Relaxed structures from a DFT study of Mn substituting for Sc at the Σ5 (310)[001] symmetric tilt grain boundary in L12 Al3Sc

They can include metastable forms and reference structures, such as a clean host or a free molecule. Learned potentials proposed many of the starting structures, and made any amorphous part.

A periodic cell (Al132MnSc43, net moment 4 μB), relaxed in r2SCAN with the first 24 atoms held:
176
Lattice="8.1732 0 0 4.0866 12.923 0 0 0 29.1493" pbc="T T T"
Al 3.065 8.679 0.652
Al 7.152 8.679 0.652
Al 3.065 2.18 0.864
Al 7.152 2.18 0.864
Al 1.022 0.281 1.239
Al 5.108 0.281 1.239
Al 5.108 6.674 1.205
Al 9.195 6.674 1.205
Al 3.065 4.714 1.862
Al 7.152 4.714 1.862
Sc 7.152 11.267 1.947
Sc 11.238 11.267 1.947
Al 3.065 8.885 27.265
Al 7.152 8.885 27.265
Al 3.065 2.257 27.366
Al 7.152 2.257 27.366
Sc 5.108 10.694 28.375
Sc 9.195 10.694 28.375
Al 7.152 12.734 28.604
Al 11.238 12.734 28.604
Sc 5.108 3.984 28.725
Sc 9.195 3.984 28.725
Al 3.065 6.12 28.768
Al 7.152 6.12 28.768
Al 5.108 9.31 2.434
Al 9.195 9.31 2.434
Al 1.023 2.919 2.503
Al 5.108 2.919 2.502
Sc 3.065 7.354 3.22
Sc 7.152 7.355 3.219
Al 3.065 0.919 3.254
Al 7.152 0.918 3.254
Al 5.109 5.428 3.854
Al 9.194 5.428 3.854
Al 5.108 11.903 3.851
Al 9.194 11.904 3.851
Sc 3.066 3.518 4.537
Sc 7.152 3.516 4.532
Al 7.151 9.944 4.491
Al 11.238 9.943 4.49
Al 1.021 1.563 5.149
Al 5.11 1.563 5.149
Al 5.109 8.008 5.152
Al 9.195 8.009 5.152
Al 3.065 6.077 5.818
Al 7.151 6.075 5.822
Sc 7.15 12.541 5.788
Sc 11.237 12.538 5.787
Al 5.107 10.587 6.435
Al 9.196 10.587 6.435
Al 5.111 4.148 6.472
Al 9.191 4.147 6.472
Al 3.064 2.204 7.099
Al 7.151 2.202 7.104
Sc 3.064 8.641 7.115
Sc 7.151 8.646 7.115
Al 1.016 0.259 7.721
Al 5.111 0.259 7.722
Al 5.109 6.712 7.76
Al 9.191 6.712 7.76
Sc 3.063 4.781 8.421
Sc 7.15 4.771 8.443
Al 7.15 11.229 8.363
Al 11.236 11.23 8.368
Al 1.02 2.836 9.061
Al 5.106 2.836 9.061
Al 5.104 9.28 9.052
Al 9.196 9.28 9.052
Sc 3.062 0.877 9.627
Sc 7.15 0.876 9.658
Al 3.063 7.348 9.765
Al 7.15 7.339 9.766
Al 5.109 11.891 10.294
Al 9.189 11.892 10.294
Al 5.1 5.444 10.39
Al 9.198 5.444 10.389
Sc 7.149 9.944 10.907
Sc 11.237 9.973 10.929
Al 3.063 3.396 11.019
Al 7.15 3.41 11.03
Al 1.043 1.506 11.628
Al 5.083 1.505 11.628
Al 5.109 8.056 11.777
Al 9.191 8.056 11.777
Al 7.15 12.514 12.264
Sc 3.064 6.013 12.391
Sc 7.15 5.977 12.415
Al 11.236 12.489 12.359
Al 5.061 3.969 12.704
Al 9.239 3.969 12.704
Al 5.137 10.695 12.791
Al 9.162 10.696 12.79
Sc 7.15 2.234 13.799
Mn 3.063 2.327 13.946
Al 1.097 0.266 14.017
Al 5.029 0.267 14.016
Al 5.098 6.842 14.207
Al 9.205 6.842 14.207
Sc 3.063 9.01 14.161
Sc 7.15 8.952 14.161
Al 5.12 4.285 15.217
Al 9.188 4.286 15.218
Al 5.121 10.792 15.435
Al 9.179 10.792 15.436
Al 3.066 6.285 15.79
Al 7.152 6.282 15.782
Al 7.152 12.656 15.845
Al 11.239 12.69 15.751
Al 5.109 8.244 16.444
Al 9.197 8.244 16.444
Sc 1.04 1.691 16.506
Sc 5.091 1.691 16.506
Al 3.066 3.645 17.021
Al 7.153 3.624 17.005
Al 7.15 10.028 17.087
Al 11.237 10.035 17.077
Sc 5.109 5.582 17.79
Sc 9.196 5.582 17.79
Al 5.097 12.025 17.828
Al 9.207 12.025 17.828
Al 3.066 1.037 18.421
Al 7.153 1.035 18.41
Al 3.066 7.514 18.429
Al 7.152 7.509 18.426
Al 1.02 2.99 19.062
Al 5.113 2.99 19.062
Sc 5.108 9.421 19.118
Sc 9.195 9.421 19.118
Al 3.065 4.921 19.721
Al 7.152 4.921 19.721
Al 7.151 11.373 19.722
Al 11.238 11.374 19.722
Sc 1.023 0.392 20.359
Sc 5.109 0.392 20.359
Al 5.108 6.852 20.389
Al 9.197 6.852 20.39
Al 3.065 2.338 21.009
Al 7.151 2.337 21.004
Al 3.065 8.785 21.047
Al 7.152 8.784 21.047
Sc 5.109 4.277 21.683
Sc 9.195 4.277 21.683
Al 5.11 10.73 21.685
Al 9.194 10.73 21.685
Al 3.066 6.211 22.319
Al 7.152 6.212 22.319
Al 7.153 12.665 22.306
Al 11.239 12.665 22.305
Al 1.022 1.687 22.943
Al 5.108 1.687 22.943
Sc 5.109 8.146 22.996
Sc 9.196 8.146 22.996
Al 3.066 3.636 23.618
Al 7.152 3.636 23.618
Al 7.153 10.085 23.642
Al 11.24 10.085 23.642
Sc 5.109 12.037 24.249
Sc 9.196 12.037 24.249
Al 5.109 5.57 24.318
Al 9.195 5.57 24.318
Al 3.066 1.03 24.875
Al 7.153 1.03 24.876
Al 3.067 7.463 24.939
Al 7.153 7.463 24.939
Sc 1.022 2.97 25.486
Sc 5.109 2.97 25.486
Al 5.108 9.489 25.59
Al 9.195 9.489 25.59
Al 7.151 11.405 26.226
Al 11.238 11.404 26.226
Al 3.066 4.864 26.34
Al 7.152 4.863 26.34
Al 1.022 0.448 26.896
Al 5.108 0.448 26.896
Sc 5.108 6.901 26.942
Sc 9.195 6.901 26.942

A periodic cell (Al132MnSc43, net moment 3.2 μB), relaxed in r2SCAN with the first 24 atoms held:
176
Lattice="8.1732 0 0 4.0866 12.923 0 0 0 29.1493" pbc="T T T"
Al 3.065 8.679 0.652
Al 7.152 8.679 0.652
Al 3.065 2.18 0.864
Al 7.152 2.18 0.864
Al 1.022 0.281 1.239
Al 5.108 0.281 1.239
Al 5.108 6.674 1.205
Al 9.195 6.674 1.205
Al 3.065 4.714 1.862
Al 7.152 4.714 1.862
Sc 7.152 11.267 1.947
Sc 11.238 11.267 1.947
Al 3.065 8.885 27.265
Al 7.152 8.885 27.265
Al 3.065 2.257 27.366
Al 7.152 2.257 27.366
Sc 5.108 10.694 28.375
Sc 9.195 10.694 28.375
Al 7.152 12.734 28.604
Al 11.238 12.734 28.604
Sc 5.108 3.984 28.725
Sc 9.195 3.984 28.725
Al 3.065 6.12 28.768
Al 7.152 6.12 28.768
Al 5.108 9.315 2.436
Al 9.194 9.315 2.436
Al 1.022 2.923 2.507
Al 5.109 2.924 2.506
Sc 3.065 7.364 3.223
Sc 7.152 7.364 3.223
Al 3.065 0.923 3.261
Al 7.152 0.926 3.257
Al 5.109 5.437 3.857
Al 9.193 5.437 3.857
Al 5.108 11.913 3.856
Al 9.194 11.913 3.856
Sc 3.065 3.53 4.54
Sc 7.152 3.524 4.541
Al 7.151 9.954 4.498
Al 11.237 9.957 4.496
Al 1.023 1.571 5.157
Al 5.107 1.571 5.157
Al 5.11 8.024 5.157
Al 9.192 8.025 5.157
Al 3.064 6.093 5.824
Al 7.15 6.095 5.824
Sc 7.15 12.543 5.809
Sc 11.237 12.55 5.794
Al 5.106 4.164 6.476
Al 9.195 4.165 6.476
Al 5.101 10.604 6.456
Al 9.199 10.604 6.457
Al 3.064 2.213 7.112
Al 7.15 2.216 7.109
Sc 3.063 8.662 7.099
Sc 7.15 8.67 7.131
Al 1.018 0.27 7.738
Al 5.108 0.27 7.738
Al 5.102 6.745 7.763
Al 9.197 6.745 7.763
Sc 3.062 4.806 8.428
Sc 7.149 4.814 8.434
Al 7.149 11.249 8.383
Al 11.236 11.23 8.419
Al 1.022 2.859 9.063
Al 5.102 2.859 9.063
Al 5.057 9.314 9.098
Al 9.241 9.314 9.098
Sc 3.062 0.892 9.676
Sc 7.149 0.916 9.651
Al 3.062 7.438 9.799
Al 7.149 7.379 9.755
Al 5.076 11.881 10.3
Al 9.221 11.881 10.299
Al 5.096 5.488 10.368
Al 9.2 5.489 10.369
Sc 7.149 9.958 10.909
Mn 11.234 10.022 10.915
Al 3.062 3.442 11.004
Al 7.148 3.445 11.006
Al 1.012 1.512 11.632
Al 5.113 1.512 11.633
Al 5.039 8.102 11.75
Al 9.258 8.102 11.751
Al 11.235 12.474 12.248
Al 7.148 12.444 12.32
Sc 3.063 5.987 12.387
Sc 7.149 6.028 12.354
Al 5.112 4.03 12.677
Al 9.185 4.031 12.677
Al 5.048 10.641 12.735
Al 9.249 10.641 12.735
Sc 3.061 2.19 13.751
Sc 7.149 2.235 13.792
Al 0.99 0.162 13.997
Al 5.135 0.162 13.997
Sc 3.063 8.915 14.129
Sc 7.149 8.952 14.106
Al 5.104 6.806 14.172
Al 9.197 6.805 14.173
Al 5.097 4.244 15.211
Al 9.207 4.243 15.211
Al 5.087 10.724 15.407
Al 9.211 10.723 15.407
Al 3.065 6.245 15.766
Al 7.151 6.242 15.759
Al 7.151 12.609 15.766
Al 11.238 12.636 15.822
Al 5.11 8.202 16.421
Al 9.194 8.202 16.421
Sc 1.029 1.647 16.495
Sc 5.101 1.647 16.495
Al 3.065 3.605 16.998
Al 7.152 3.602 16.983
Al 7.15 9.995 17.052
Al 11.237 9.997 17.066
Sc 5.111 5.559 17.78
Sc 9.192 5.559 17.78
Al 5.112 11.992 17.808
Al 9.19 11.992 17.808
Al 3.065 1.009 18.408
Al 7.152 1.008 18.406
Al 3.065 7.485 18.414
Al 7.152 7.487 18.414
Al 1.019 2.964 19.048
Al 5.112 2.965 19.048
Sc 5.109 9.399 19.099
Sc 9.193 9.399 19.099
Al 3.064 4.9 19.71
Al 7.151 4.901 19.712
Al 7.151 11.349 19.716
Al 11.237 11.351 19.713
Sc 1.023 0.37 20.349
Sc 5.109 0.37 20.349
Al 5.109 6.834 20.379
Al 9.195 6.834 20.379
Al 3.064 2.318 20.996
Al 7.151 2.317 20.998
Al 3.065 8.766 21.035
Al 7.152 8.766 21.036
Sc 5.109 4.261 21.671
Sc 9.195 4.26 21.672
Al 5.108 10.712 21.674
Al 9.195 10.712 21.674
Al 3.065 6.197 22.31
Al 7.152 6.196 22.311
Al 7.152 12.648 22.298
Al 11.239 12.649 22.297
Al 1.023 1.673 22.934
Al 5.107 1.673 22.934
Sc 5.109 8.133 22.989
Sc 9.196 8.132 22.989
Al 3.065 3.624 23.61
Al 7.152 3.624 23.61
Al 7.153 10.072 23.635
Al 11.239 10.072 23.635
Sc 5.109 12.026 24.243
Sc 9.195 12.026 24.243
Al 5.109 5.56 24.311
Al 9.195 5.56 24.311
Al 3.066 1.021 24.872
Al 7.152 1.02 24.872
Al 3.067 7.455 24.935
Al 7.153 7.455 24.935
Sc 1.022 2.961 25.48
Sc 5.108 2.961 25.48
Al 5.108 9.482 25.586
Al 9.195 9.482 25.586
Al 7.151 11.4 26.223
Al 11.238 11.4 26.223
Al 3.066 4.858 26.337
Al 7.152 4.858 26.337
Al 1.021 0.443 26.893
Al 5.109 0.443 26.893
Sc 5.108 6.897 26.939
Sc 9.195 6.897 26.939

A periodic cell (Al132MnSc43, net moment 3.7 μB), relaxed in r2SCAN with the first 24 atoms held:
176
Lattice="8.1732 0 0 4.0866 12.923 0 0 0 29.1493" pbc="T T T"
Al 3.065 8.679 0.652
Al 7.152 8.679 0.652
Al 3.065 2.18 0.864
Al 7.152 2.18 0.864
Al 1.022 0.281 1.239
Al 5.108 0.281 1.239
Al 5.108 6.674 1.205
Al 9.195 6.674 1.205
Al 3.065 4.714 1.862
Al 7.152 4.714 1.862
Sc 7.152 11.267 1.947
Sc 11.238 11.267 1.947
Al 3.065 8.885 27.265
Al 7.152 8.885 27.265
Al 3.065 2.257 27.366
Al 7.152 2.257 27.366
Sc 5.108 10.694 28.375
Sc 9.195 10.694 28.375
Al 7.152 12.734 28.604
Al 11.238 12.734 28.604
Sc 5.108 3.984 28.725
Sc 9.195 3.984 28.725
Al 3.065 6.12 28.768
Al 7.152 6.12 28.768
Al 5.108 9.309 2.434
Al 9.195 9.308 2.434
Al 1.022 2.916 2.506
Al 5.109 2.916 2.506
Sc 3.065 7.351 3.22
Sc 7.152 7.351 3.219
Al 3.066 0.916 3.258
Al 7.152 0.916 3.258
Al 5.107 5.423 3.857
Al 9.195 5.423 3.857
Al 5.107 11.901 3.854
Al 9.194 11.901 3.854
Sc 3.066 3.509 4.541
Sc 7.152 3.51 4.541
Al 7.15 9.94 4.492
Al 11.237 9.94 4.495
Al 1.022 1.554 5.158
Al 5.107 1.554 5.159
Al 5.107 8.004 5.153
Al 9.195 8.004 5.153
Al 3.064 6.07 5.821
Al 7.15 6.07 5.819
Sc 7.15 12.529 5.794
Sc 11.237 12.531 5.795
Al 5.108 10.582 6.444
Al 9.194 10.582 6.444
Al 5.106 4.137 6.475
Al 9.195 4.137 6.475
Al 3.064 2.185 7.118
Al 7.151 2.187 7.114
Sc 3.063 8.639 7.122
Sc 7.15 8.64 7.112
Al 1.022 0.245 7.742
Al 5.104 0.246 7.742
Al 5.109 6.704 7.757
Al 9.19 6.704 7.757
Sc 3.062 4.767 8.429
Sc 7.149 4.763 8.422
Al 7.149 11.22 8.383
Al 11.236 11.224 8.381
Al 1.02 2.823 9.073
Al 5.104 2.824 9.073
Al 5.108 9.273 9.054
Al 9.19 9.273 9.054
Sc 3.062 0.86 9.689
Sc 7.149 0.872 9.673
Al 3.062 7.331 9.763
Al 7.149 7.334 9.756
Al 5.099 11.867 10.32
Al 9.199 11.867 10.32
Al 5.107 5.439 10.373
Al 9.189 5.439 10.373
Sc 7.149 9.929 10.949
Sc 11.236 9.918 10.93
Al 3.062 3.408 11.016
Al 7.149 3.419 11.014
Al 1.017 1.484 11.659
Al 5.109 1.483 11.66
Al 5.112 8.025 11.748
Al 9.187 8.025 11.748
Al 11.236 12.481 12.304
Sc 3.063 5.998 12.395
Sc 7.15 6.005 12.407
Al 7.149 12.425 12.357
Al 5.102 3.997 12.678
Al 9.197 3.996 12.678
Al 5.04 10.605 12.828
Al 9.258 10.606 12.827
Sc 3.063 2.179 13.8
Sc 7.149 2.227 13.803
Al 0.995 0.153 14.053
Al 5.132 0.152 14.053
Al 5.089 6.864 14.19
Al 9.212 6.864 14.191
Mn 3.062 8.813 14.178
Sc 7.15 8.98 14.158
Al 5.106 4.295 15.199
Al 9.201 4.295 15.199
Al 5.034 10.708 15.429
Al 9.263 10.709 15.429
Al 3.065 6.275 15.777
Al 7.152 6.263 15.751
Al 7.152 12.659 15.831
Al 11.239 12.689 15.859
Al 5.13 8.219 16.443
Al 9.175 8.22 16.443
Sc 1.029 1.709 16.51
Sc 5.102 1.708 16.51
Al 3.065 3.649 16.999
Al 7.152 3.646 16.997
Al 7.15 10.063 17.043
Al 11.237 10.035 17.087
Sc 5.107 5.594 17.777
Sc 9.197 5.595 17.777
Al 5.114 12.047 17.806
Al 9.188 12.047 17.806
Al 3.066 1.056 18.421
Al 7.152 1.051 18.416
Al 3.065 7.517 18.419
Al 7.152 7.521 18.415
Al 1.021 3.004 19.057
Al 5.112 3.004 19.057
Sc 5.105 9.44 19.087
Sc 9.197 9.439 19.087
Al 3.065 4.932 19.715
Al 7.151 4.94 19.714
Al 7.151 11.386 19.718
Al 11.237 11.392 19.713
Sc 1.023 0.406 20.358
Sc 5.11 0.407 20.358
Al 5.111 6.868 20.378
Al 9.194 6.868 20.378
Al 3.065 2.349 21.006
Al 7.151 2.35 21.006
Al 3.065 8.801 21.033
Al 7.151 8.796 21.028
Sc 5.109 4.289 21.675
Sc 9.195 4.289 21.675
Al 5.109 10.74 21.672
Al 9.195 10.741 21.672
Al 3.065 6.223 22.308
Al 7.152 6.224 22.309
Al 7.152 12.672 22.301
Al 11.239 12.674 22.301
Al 1.024 1.696 22.94
Al 5.107 1.696 22.94
Sc 5.109 8.156 22.987
Sc 9.196 8.156 22.987
Al 3.065 3.645 23.614
Al 7.152 3.645 23.613
Al 7.152 10.094 23.633
Al 11.239 10.092 23.635
Sc 5.109 12.043 24.244
Sc 9.196 12.042 24.244
Al 5.109 5.578 24.311
Al 9.194 5.578 24.311
Al 3.066 1.035 24.874
Al 7.153 1.035 24.873
Al 3.067 7.47 24.932
Al 7.153 7.471 24.932
Sc 1.022 2.975 25.484
Sc 5.108 2.975 25.484
Al 5.108 9.493 25.586
Al 9.195 9.493 25.586
Al 7.151 11.407 26.223
Al 11.238 11.407 26.223
Al 3.066 4.867 26.336
Al 7.152 4.867 26.336
Al 1.021 0.45 26.894
Al 5.108 0.45 26.894
Sc 5.108 6.903 26.938
Sc 9.195 6.903 26.938

A slab (Al132MnSc43, net moment 3.9 μB), relaxed in r2SCAN with the first 24 atoms held:
176
Lattice="8.1732 0 0 4.0866 12.923 0 0 0 42.1" pbc="T T F"
Al 3.065 2.261 19.645
Al 7.152 2.261 19.645
Al 3.065 8.894 19.55
Al 7.152 8.894 19.55
Sc 5.108 10.706 20.662
Sc 9.195 10.706 20.662
Al 7.152 12.741 20.888
Al 11.238 12.741 20.888
Sc 5.108 3.992 20.997
Sc 9.195 3.992 20.997
Al 3.065 6.126 21.046
Al 7.152 6.126 21.046
Al 3.065 8.679 22.084
Al 7.152 8.679 22.084
Al 3.065 2.187 22.296
Al 7.152 2.187 22.296
Al 5.108 6.667 22.637
Al 9.195 6.667 22.637
Al 1.022 0.276 22.675
Al 5.108 0.276 22.675
Al 3.065 4.716 23.289
Al 7.152 4.716 23.289
Sc 7.152 11.261 23.374
Sc 11.238 11.261 23.374
Al 9.195 6.749 6.496
Al 5.108 6.751 6.492
Sc 3.063 8.953 6.646
Sc 7.153 8.953 6.646
Al 5.105 4.302 7.476
Al 9.191 4.3 7.476
Al 5.11 10.808 7.559
Al 9.197 10.807 7.563
Al 7.153 12.478 8.048
Al 11.239 12.478 8.048
Al 3.067 6.317 8.169
Al 7.152 6.317 8.169
Sc 1.024 1.638 8.607
Sc 5.111 1.638 8.606
Al 5.105 8.257 8.774
Al 9.192 8.257 8.775
Al 3.063 3.64 9.277
Al 7.15 3.64 9.277
Al 7.152 10.037 9.412
Al 11.24 10.037 9.412
Al 5.109 11.981 10.046
Al 9.196 11.981 10.048
Sc 5.109 5.612 10.135
Sc 9.195 5.612 10.134
Al 3.066 1.012 10.6
Al 7.152 1.012 10.6
Al 3.066 7.519 10.752
Al 7.153 7.519 10.752
Al 1.024 2.969 11.285
Al 5.111 2.969 11.285
Sc 5.109 9.42 11.468
Sc 9.196 9.42 11.468
Al 3.066 4.885 12.008
Al 7.153 4.885 12.008
Al 7.153 11.374 11.992
Al 11.239 11.374 11.992
Sc 1.023 0.382 12.596
Sc 5.109 0.382 12.596
Al 5.11 6.838 12.707
Al 9.196 6.838 12.707
Al 3.066 2.325 13.254
Al 7.153 2.324 13.254
Al 3.065 8.787 13.364
Al 7.151 8.787 13.364
Sc 5.109 4.253 13.965
Sc 9.196 4.253 13.965
Al 5.11 10.739 13.975
Al 9.197 10.739 13.975
Al 3.066 6.196 14.622
Al 7.153 6.196 14.622
Al 7.153 12.67 14.571
Al 11.24 12.67 14.571
Al 1.022 1.68 15.209
Al 5.109 1.68 15.209
Sc 5.109 8.145 15.291
Sc 9.196 8.145 15.291
Al 3.066 3.628 15.897
Al 7.153 3.627 15.897
Al 7.152 10.089 15.929
Al 11.239 10.089 15.929
Sc 5.109 12.041 16.53
Sc 9.196 12.041 16.53
Al 5.109 5.564 16.607
Al 9.195 5.564 16.607
Al 3.065 1.032 17.149
Al 7.152 1.032 17.149
Al 3.065 7.459 17.228
Al 7.152 7.459 17.228
Sc 1.022 2.965 17.763
Sc 5.109 2.965 17.763
Al 5.109 9.494 17.878
Al 9.196 9.494 17.878
Al 7.153 11.413 18.508
Al 11.239 11.413 18.507
Al 3.066 4.864 18.621
Al 7.153 4.864 18.621
Al 1.022 0.453 19.177
Al 5.108 0.453 19.177
Sc 5.109 6.909 19.226
Sc 9.195 6.909 19.226
Al 1.021 2.924 23.929
Al 5.107 2.924 23.928
Al 5.109 9.308 23.865
Al 9.196 9.308 23.866
Sc 3.065 7.355 24.645
Sc 7.151 7.355 24.645
Al 3.064 0.915 24.685
Al 7.151 0.914 24.685
Al 5.109 5.432 25.287
Al 9.194 5.432 25.288
Al 5.109 11.902 25.282
Al 9.196 11.901 25.282
Al 7.152 9.944 25.923
Al 11.239 9.944 25.922
Sc 3.064 3.519 25.956
Sc 7.15 3.519 25.954
Al 1.02 1.565 26.58
Al 5.108 1.565 26.58
Al 5.109 8.014 26.582
Al 9.195 8.014 26.582
Al 3.064 6.085 27.248
Sc 7.152 12.538 27.221
Sc 11.238 12.538 27.223
Al 7.151 6.082 27.252
Al 5.11 4.153 27.898
Al 9.191 4.152 27.899
Al 5.107 10.594 27.874
Al 9.195 10.593 27.874
Al 3.064 2.212 28.53
Al 7.151 2.213 28.533
Sc 3.065 8.653 28.542
Sc 7.152 8.655 28.546
Al 1.022 0.274 29.159
Al 5.109 0.274 29.158
Al 5.109 6.731 29.196
Al 9.193 6.731 29.196
Al 7.152 11.247 29.815
Al 11.239 11.241 29.825
Sc 3.065 4.8 29.851
Sc 7.151 4.795 29.875
Al 1.02 2.857 30.483
Al 5.112 2.857 30.483
Al 5.102 9.297 30.496
Al 9.2 9.298 30.495
Sc 3.065 0.914 31.081
Sc 7.152 0.906 31.086
Al 3.065 7.384 31.203
Al 7.152 7.37 31.206
Al 5.106 11.913 31.74
Al 9.198 11.913 31.739
Al 5.102 5.412 31.85
Al 9.202 5.412 31.85
Al 3.064 3.488 32.432
Sc 7.152 9.973 32.381
Sc 11.238 9.998 32.427
Al 7.152 3.46 32.479
Al 1.006 1.536 33.068
Al 5.126 1.536 33.069
Al 5.117 8.028 33.119
Al 9.185 8.027 33.117
Sc 7.151 6.01 33.806
Sc 3.065 6.087 33.792
Al 7.152 12.508 33.782
Al 11.239 12.531 33.889
Al 5.028 4.036 34.339
Al 9.275 4.037 34.339
Al 5.13 10.808 34.28
Al 9.176 10.809 34.279
Mn 3.064 2.094 34.678
Sc 7.152 2.233 35.107
Al 1.136 0.377 35.565
Al 4.991 0.38 35.565

A slab (Al132MnSc43, net moment 3.6 μB), relaxed in r2SCAN with the first 24 atoms held:
176
Lattice="8.1732 0 0 4.0866 12.923 0 0 0 42.1" pbc="T T F"
Al 3.065 2.261 19.645
Al 7.152 2.261 19.645
Al 3.065 8.894 19.55
Al 7.152 8.894 19.55
Sc 5.108 10.706 20.662
Sc 9.195 10.706 20.662
Al 7.152 12.741 20.888
Al 11.238 12.741 20.888
Sc 5.108 3.992 20.997
Sc 9.195 3.992 20.997
Al 3.065 6.126 21.046
Al 7.152 6.126 21.046
Al 3.065 8.679 22.084
Al 7.152 8.679 22.084
Al 3.065 2.187 22.296
Al 7.152 2.187 22.296
Al 5.108 6.667 22.637
Al 9.195 6.667 22.637
Al 1.022 0.276 22.675
Al 5.108 0.276 22.675
Al 3.065 4.716 23.289
Al 7.152 4.716 23.289
Sc 7.152 11.261 23.374
Sc 11.238 11.261 23.374
Al 9.195 6.75 6.495
Al 5.108 6.75 6.493
Sc 3.064 8.953 6.646
Sc 7.151 8.953 6.646
Al 5.105 4.301 7.476
Al 9.191 4.3 7.476
Al 5.11 10.806 7.561
Al 9.197 10.807 7.56
Al 7.152 12.477 8.048
Al 11.239 12.477 8.048
Al 3.067 6.316 8.169
Al 7.152 6.317 8.169
Sc 1.024 1.638 8.607
Sc 5.111 1.638 8.607
Al 5.105 8.257 8.774
Al 9.192 8.257 8.775
Al 3.063 3.639 9.277
Al 7.15 3.639 9.277
Al 7.153 10.036 9.412
Al 11.239 10.036 9.412
Al 5.109 11.981 10.047
Al 9.196 11.981 10.047
Sc 5.109 5.612 10.134
Sc 9.195 5.612 10.134
Al 3.066 1.012 10.6
Al 7.152 1.012 10.6
Al 3.066 7.519 10.752
Al 7.153 7.519 10.752
Al 1.024 2.969 11.285
Al 5.111 2.969 11.285
Sc 5.109 9.42 11.467
Sc 9.196 9.42 11.467
Al 3.066 4.885 12.008
Al 7.153 4.885 12.008
Al 7.153 11.374 11.992
Al 11.239 11.374 11.992
Sc 1.023 0.382 12.595
Sc 5.11 0.382 12.596
Al 5.11 6.838 12.707
Al 9.196 6.838 12.707
Al 3.066 2.324 13.254
Al 7.153 2.324 13.254
Al 3.065 8.787 13.364
Al 7.151 8.787 13.364
Sc 5.11 4.253 13.965
Sc 9.196 4.253 13.965
Al 5.11 10.738 13.974
Al 9.197 10.738 13.974
Al 3.067 6.196 14.622
Al 7.153 6.196 14.622
Al 7.153 12.67 14.57
Al 11.24 12.67 14.571
Al 1.022 1.68 15.208
Al 5.109 1.68 15.209
Sc 5.109 8.145 15.291
Sc 9.196 8.145 15.291
Al 3.066 3.627 15.897
Al 7.153 3.627 15.897
Al 7.152 10.089 15.929
Al 11.239 10.089 15.929
Sc 5.109 12.041 16.53
Sc 9.196 12.041 16.53
Al 5.109 5.564 16.607
Al 9.196 5.564 16.607
Al 3.065 1.031 17.149
Al 7.152 1.031 17.149
Al 3.065 7.459 17.228
Al 7.152 7.459 17.228
Sc 1.022 2.965 17.763
Sc 5.109 2.965 17.763
Al 5.109 9.494 17.878
Al 9.196 9.494 17.877
Al 7.153 11.413 18.507
Al 11.239 11.413 18.507
Al 3.066 4.864 18.621
Al 7.153 4.864 18.62
Al 1.022 0.452 19.177
Al 5.109 0.453 19.176
Sc 5.109 6.909 19.226
Sc 9.195 6.909 19.226
Al 1.021 2.922 23.929
Al 5.107 2.921 23.929
Al 5.109 9.309 23.864
Al 9.195 9.309 23.864
Sc 3.065 7.356 24.643
Sc 7.151 7.355 24.641
Al 3.064 0.913 24.688
Al 7.15 0.914 24.687
Al 5.108 5.43 25.283
Al 9.194 5.43 25.283
Al 5.11 11.903 25.284
Al 9.195 11.903 25.284
Al 7.152 9.947 25.923
Al 11.238 9.948 25.918
Sc 3.063 3.515 25.957
Sc 7.15 3.515 25.956
Al 1.02 1.561 26.587
Al 5.107 1.561 26.587
Al 5.11 8.016 26.574
Al 9.193 8.017 26.575
Al 3.064 6.083 27.239
Al 7.15 6.083 27.242
Sc 7.152 12.539 27.229
Sc 11.238 12.536 27.226
Al 5.107 4.145 27.893
Al 9.193 4.144 27.893
Al 5.11 10.598 27.879
Al 9.192 10.598 27.879
Al 3.063 2.204 28.541
Al 7.151 2.203 28.542
Sc 3.064 8.662 28.523
Sc 7.151 8.655 28.547
Al 1.022 0.274 29.178
Al 5.108 0.274 29.178
Al 5.108 6.731 29.176
Al 9.194 6.731 29.176
Sc 3.064 4.788 29.837
Sc 7.151 4.79 29.843
Al 7.151 11.242 29.84
Al 11.238 11.254 29.82
Al 1.02 2.853 30.494
Al 5.109 2.853 30.494
Al 5.105 9.294 30.489
Al 9.196 9.293 30.489
Sc 3.065 0.91 31.118
Sc 7.151 0.924 31.127
Al 3.064 7.383 31.149
Al 7.15 7.363 31.189
Al 5.112 5.428 31.807
Al 9.191 5.427 31.807
Al 5.115 11.91 31.766
Al 9.188 11.91 31.766
Sc 7.151 9.928 32.434
Sc 11.239 9.996 32.367
Al 3.063 3.483 32.462
Al 7.15 3.513 32.468
Al 1.029 1.567 33.116
Al 5.1 1.567 33.117
Al 5.008 7.967 33.125
Al 9.292 7.967 33.13
Mn 3.065 5.993 33.416
Sc 7.15 6.096 33.789
Al 7.152 12.476 33.886
Al 11.238 12.515 33.852
Al 5.03 4.213 34.3
Al 9.27 4.213 34.299
Al 5.084 10.745 34.276
Al 9.222 10.745 34.276
Sc 3.063 2.208 35.09
Sc 7.152 2.283 35.072
Al 1 0.263 35.588
Al 5.127 0.264 35.587
